Relaxed crystal structures

Ti5Al2CN2 (R-3m), relaxed in r2SCAN:
{"group": "R-3m", "cell": {"a": 3.016, "c": 48.168}, "sites": [["Ti", "3a", 0, 0, 0], ["Ti", "6c", 0, 0, 0.1907], ["Ti", "6c", 0, 0, 0.2844], ["Al", "6c", 0, 0, 0.0952], ["C", "3b", 0, 0, 0.5], ["N", "6c", 0, 0, 0.3592]]}

Ti5Al2CN2 (R3m), relaxed in r2SCAN:
{"group": "R3m", "cell": {"a": 3.012, "c": 48.061}, "sites": [["Ti", "3a", 0, 0, 0], ["Ti", "3a", 0, 0, 0.7163], ["Ti", "3a", 0, 0, 0.8101], ["Ti", "3a", 0, 0, 0.1915], ["Ti", "3a", 0, 0, 0.2842], ["Al", "3a", 0, 0, 0.0969], ["Al", "3a", 0, 0, 0.9045], ["C", "3a", 0, 0, 0.3598], ["N", "3a", 0, 0, 0.5006], ["N", "3a", 0, 0, 0.6403]]}

ScAlCO (R-3m), relaxed in r2SCAN:
{"group": "R-3m", "cell": {"a": 3.27, "c": 30.079}, "sites": [["Sc", "3a", 0, 0, 0], ["Sc", "3b", 0, 0, 0.5], ["Al", "6c", 0, 0, 0.2391], ["C", "6c", 0, 0, 0.1181], ["O", "6c", 0, 0, 0.3002]]}

YScAl2C2O2 (R-3m), relaxed in r2SCAN:
{"group": "R-3m", "cell": {"a": 3.376, "c": 30.419}, "sites": [["Y", "3a", 0, 0, 0], ["Sc", "3b", 0, 0, 0.5], ["Al", "6c", 0, 0, 0.2371], ["C", "6c", 0, 0, 0.1189], ["O", "6c", 0, 0, 0.2972]]}

AlSiCN (Pmc21), relaxed in r2SCAN:
{"group": "Pmc2_1", "cell": {"a": 3.093, "b": 5.397, "c": 4.979}, "sites": [["Al", "2a", 0, 0.3312, 0], ["C", "2a", 0, 0.3141, 0.3985], ["Si", "2b", 0.5, 0.8378, 0.0067], ["N", "2b", 0.5, 0.851, 0.3732]]}
